Relaxed crystal structures

NaCrCl3 (C2221), relaxed in r2SCAN+U:
{"group": "C222_1", "cell": {"a": 6.932, "b": 11.317, "c": 6.191}, "sites": [["Na", "4b", 0, 0.3431, 0.25], ["Cr", "4b", 0, -0.0004, 0.25], ["Cl", "4a", 0.3158, 0, 0], ["Cl", "8c", 0.8696, 0.1468, -0.0005]]}

Na2CrCl4 (Ibam), relaxed in r2SCAN+U:
{"group": "Ibam", "cell": {"a": 13.247, "b": 6.939, "c": 7.251}, "sites": [["Na", "8f", 0.3125, 0, 0.25], ["Cr", "4c", 0, 0, 0], ["Cl", "8j", 0.1623, 0.1568, 0], ["Cl", "8j", 0.9222, 0.2998, 0]]}

Na2CrCl4 (C2/c), relaxed in r2SCAN+U:
{"group": "C2/c", "cell": {"a": 10.254, "b": 9.637, "c": 7.409, "beta": 103.77}, "sites": [["Na", "8f", 0.3047, 0.1885, 0.7678], ["Cr", "4a", 0, 0, 0], ["Cl", "8f", 0.2302, 0.0592, 0.0712], ["Cl", "8f", 0.9421, 0.2376, 0.9932]]}

CrCl (P4/nmm), relaxed in r2SCAN+U:
{"group": "P4/nmm", "origin": 1, "cell": {"a": 4.41, "c": 4.431}, "sites": [["Cr", "2a", 0, 0, 0], ["Cl", "2c", 0, 0.5, 0.2799]]}

CrCl2 (R-3), relaxed in r2SCAN+U:
{"group": "R-3", "cell": {"a": 13.124, "c": 8.7}, "sites": [["Cr", "18f", 0.1768, 0.1286, 0.1657], ["Cl", "18f", 0.2921, 0.0783, 0.0004], ["Cl", "18f", 0.0454, 0.1649, 0.3073]]}
